Relaxed surfaces of BeTe (P63mc)

Miller indices refer to the conventional cell with roughly a = 4.0 Å, c = 13.1 Å. A slab's termination, or an adsorbate's site, needn't be the most stable one. Unless it was free, the lattice is the bulk crystal's, which may come from another functional.

A (11-20) slab (24 Be and 24 Te atoms), relaxed in r2SCAN+rVV10:
48
Lattice="6.9011 0 0 0 13.0939 0 0 0 24.2209" pbc="T T F"
Te 6.801 2.469 6.959
Te 2.333 5.694 7.038
Te 0.101 9.016 6.959
Te 4.568 12.241 7.038
Be 6.606 0.206 7.598
Be 1.927 3.449 7.648
Be 0.295 6.753 7.598
Be 4.974 9.996 7.648
Te 3.46 2.397 9.137
Be 5.776 3.227 9.05
Te 5.725 5.688 9.13
Be 3.419 6.494 9.073
Te 3.441 8.944 9.137
Be 1.125 9.774 9.05
Te 1.176 12.235 9.13
Be 3.482 13.041 9.073
Te 6.895 2.408 11.089
Be 2.301 3.225 11.142
Te 2.296 5.689 11.108
Be 6.893 6.511 11.131
Te 0.006 8.955 11.089
Be 4.6 9.772 11.142
Te 4.605 12.236 11.108
Be 0.008 13.058 11.131
Te 3.445 2.408 13.132
Be 5.751 3.225 13.079
Te 5.747 5.689 13.113
Be 3.442 6.511 13.09
Te 3.456 8.955 13.132
Be 1.15 9.772 13.079
Te 1.154 12.236 13.113
Be 3.459 13.058 13.09
Te 0.01 2.397 15.084
Te 2.274 5.688 15.091
Be 6.87 6.494 15.147
Te 6.891 8.944 15.084
Te 4.627 12.235 15.091
Be 0.031 13.041 15.147
Be 2.325 3.227 15.171
Be 4.576 9.774 15.171
Be 3.155 0.206 16.623
Be 5.377 3.449 16.573
Be 3.746 6.753 16.623
Be 1.524 9.996 16.573
Te 5.784 5.694 17.183
Te 1.117 12.241 17.183
Te 3.35 2.469 17.262
Te 3.551 9.016 17.262

A (21-30) slab (32 Be and 32 Te atoms), relaxed in r2SCAN+rVV10:
64
Lattice="10.5416 0 0 0 13.0939 0 0 0 24.2588" pbc="T T F"
Te 0.728 12.254 7.039
Te 2.946 2.461 7.386
Te 3.161 9.022 7.421
Be 1.07 10.045 7.705
Te 5.315 5.685 7.914
Be 2.628 0.201 7.964
Be 3.221 6.763 8.077
Te 7.491 12.281 8.3
Be 4.811 3.427 8.432
Te 9.729 2.446 8.706
Be 9.75 0.02 8.8
Te 9.782 8.962 8.82
Be 7.666 10.077 8.944
Be 1.434 3.112 9.22
Te 1.502 5.637 9.279
Be 9.948 6.679 9.371
Be 3.739 9.777 9.685
Te 3.791 12.232 9.751
Be 5.995 6.48 10.116
Be 6.079 13.03 10.117
Te 6.053 2.384 10.173
Te 6.002 8.939 10.183
Be 8.37 3.164 10.534
Te 8.252 5.649 10.612
Te 10.536 12.243 11.022
Be 0.014 9.8 11.11
Te 2.257 2.397 11.452
Be 2.258 6.498 11.505
Te 2.265 8.943 11.475
Be 2.255 13.05 11.475
Be 4.524 3.215 11.892
Te 4.525 5.682 11.915
Te 6.77 12.229 12.344
Be 6.77 9.762 12.367
Te 9.03 2.396 12.784
Be 9.04 6.503 12.784
Te 9.038 8.944 12.807
Be 9.036 13.045 12.754
Be 0.739 3.253 13.149
Te 0.759 5.696 13.237
Te 3.042 12.196 13.647
Be 2.924 9.711 13.725
Te 5.293 2.392 14.076
Be 5.216 6.483 14.141
Te 5.241 8.931 14.086
Be 5.299 13.027 14.143
Te 7.504 5.685 14.508
Be 7.555 3.23 14.573
Be 1.347 0.132 14.888
Be 9.861 9.659 15.038
Te 9.793 12.184 14.98
Be 3.628 3.53 15.315
Te 1.513 2.415 15.439
Be 1.545 6.567 15.459
Te 1.566 8.993 15.553
Be 6.483 9.974 15.827
Te 3.804 5.734 15.959
Be 8.074 0.216 16.181
Be 8.667 6.748 16.295
Te 5.979 12.232 16.345
Be 10.224 3.498 16.554
Te 8.134 2.475 16.837
Te 8.349 9.008 16.873
Te 0.025 5.707 17.22

A (21-30) slab (32 Be and 32 Te atoms), relaxed in r2SCAN+rVV10:
64
Lattice="10.5416 0 0 0 13.0939 0 0 0 24.6935" pbc="T T F"
Te 10.471 2.79 6.962
Te 2.407 5.773 7.446
Be 0.175 5.06 7.458
Be 1.957 3.506 7.935
Te 4.474 12.291 7.876
Te 6.712 2.501 8.26
Te 6.89 9.085 8.269
Be 4.769 10.074 8.558
Be 6.386 0.24 8.796
Be 8.936 3.205 8.884
Te 8.962 5.717 8.938
Be 6.862 6.841 8.909
Te 0.695 12.308 9.162
Te 3.035 2.414 9.738
Be 2.962 6.517 9.696
Te 3.013 8.971 9.735
Be 2.962 13.037 9.658
Be 0.921 10.101 9.807
Be 5.33 3.232 10.107
Te 5.23 5.714 10.184
Be 7.497 9.816 10.552
Te 7.55 12.274 10.596
Te 9.792 2.422 11.029
Be 9.842 13.078 10.992
Be 9.809 6.54 11.084
Te 9.768 8.99 11.051
Be 1.506 3.257 11.451
Te 1.511 5.717 11.483
Te 3.759 12.274 11.885
Be 3.765 9.809 11.955
Be 6.025 0.002 12.332
Te 6.018 2.447 12.343
Be 6.022 6.549 12.362
Te 6.03 8.994 12.35
Be 8.282 3.262 12.738
Te 8.288 5.727 12.808
Be 0 9.804 13.242
Te 10.537 12.264 13.211
Te 2.279 2.444 13.642
Be 2.239 13.087 13.61
Be 2.205 6.531 13.701
Te 2.255 8.969 13.664
Be 4.55 3.269 14.142
Te 4.497 5.727 14.097
Te 6.818 12.261 14.51
Be 6.718 9.779 14.587
Be 0.585 3.554 14.886
Te 9.035 2.424 14.959
Be 9.086 6.49 15.036
Te 9.013 8.96 14.955
Be 9.086 13.064 14.997
Te 0.811 5.761 15.531
Be 5.186 0.294 15.785
Be 3.111 9.751 15.809
Te 3.086 12.264 15.755
Be 5.662 6.787 15.898
Be 7.279 3.527 16.135
Te 5.158 2.538 16.424
Te 5.336 9.048 16.434
Te 7.573 5.744 16.817
Be 10.091 10.053 16.758
Be 1.331 11.607 17.235
Te 9.64 12.319 17.248
Te 1.577 9.337 17.731

A (10-10) slab (12 Be and 12 Te atoms), relaxed in r2SCAN+rVV10:
24
Lattice="3.9844 0 0 0 13.0939 0 0 0 23.4615" pbc="T T F"
Te 0 12.312 7
Be 0 10.142 7.676
Te 1.992 2.447 8.121
Be 1.992 0.028 8.175
Te 1.992 8.973 8.236
Be 1.992 6.698 8.82
Be 0 3.026 9.319
Te 0 5.607 9.415
Te 1.992 12.246 10.553
Be 1.992 9.811 10.672
Te 0 2.389 11.711
Be 0 13.044 11.689
Be 0 6.497 11.773
Te 0 8.936 11.75
Be 1.992 3.264 12.79
Te 1.992 5.699 12.909
Te 0 12.154 14.046
Be 0 9.573 14.143
Be 1.992 0.151 14.641
Te 1.992 2.426 15.226
Be 1.992 6.575 15.287
Te 1.992 8.993 15.341
Be 0 3.595 15.785
Te 0 5.765 16.461

A (11-20) slab (36 Be and 36 Te atoms), relaxed in r2SCAN+rVV10 with the first 24 atoms held:
72
Lattice="6.9011 0 0 0 13.0939 0 0 0 30.1975" pbc="T T F"
Be 3.451 0.008 13.107
Te 3.451 2.448 13.107
Be 5.751 3.271 13.107
Te 5.751 5.73 13.107
Be 3.451 6.555 13.107
Te 3.451 8.995 13.107
Be 1.15 9.818 13.107
Te 1.15 12.277 13.107
Be 0 0.008 15.099
Te 0 2.448 15.099
Be 2.3 3.271 15.099
Te 2.3 5.73 15.099
Be 0 6.555 15.099
Te 0 8.995 15.099
Be 4.601 9.818 15.099
Te 4.601 12.277 15.099
Be 3.451 0.008 17.091
Te 3.451 2.448 17.091
Be 5.751 3.271 17.091
Te 5.751 5.73 17.091
Be 3.451 6.555 17.091
Te 3.451 8.995 17.091
Be 1.15 9.818 17.091
Te 1.15 12.277 17.091
Te 6.799 2.517 6.96
Te 2.337 5.742 7.035
Te 0.102 9.064 6.96
Te 4.564 12.288 7.035
Be 6.606 0.25 7.59
Be 1.931 3.494 7.637
Be 0.295 6.797 7.59
Be 4.971 10.041 7.637
Te 3.461 2.443 9.129
Be 5.777 3.273 9.056
Te 5.728 5.734 9.129
Be 3.421 6.539 9.075
Te 3.44 8.99 9.129
Be 1.124 9.82 9.056
Te 1.173 12.281 9.129
Be 3.48 13.086 9.075
Be 0.001 0.012 11.128
Te 6.893 2.455 11.101
Be 2.298 3.272 11.129
Te 2.302 5.734 11.114
Be -0.001 6.559 11.128
Te 0.008 9.002 11.101
Be 4.603 9.819 11.129
Te 4.599 12.281 11.114
Be 0.001 0.012 19.069
Te 6.893 2.455 19.096
Be 2.298 3.272 19.068
Te 2.302 5.734 19.084
Be -0.001 6.559 19.069
Te 0.008 9.002 19.096
Be 4.603 9.819 19.068
Te 4.599 12.281 19.084
Te 3.461 2.443 21.068
Be 5.777 3.273 21.141
Te 5.728 5.734 21.068
Be 3.421 6.539 21.122
Te 3.44 8.99 21.068
Be 1.124 9.82 21.141
Te 1.173 12.281 21.068
Be 3.48 13.086 21.122
Be 6.606 0.25 22.607
Be 1.931 3.494 22.56
Be 0.295 6.797 22.607
Be 4.971 10.041 22.56
Te 6.799 2.517 23.238
Te 2.337 5.742 23.163
Te 0.102 9.064 23.238
Te 4.564 12.288 23.163
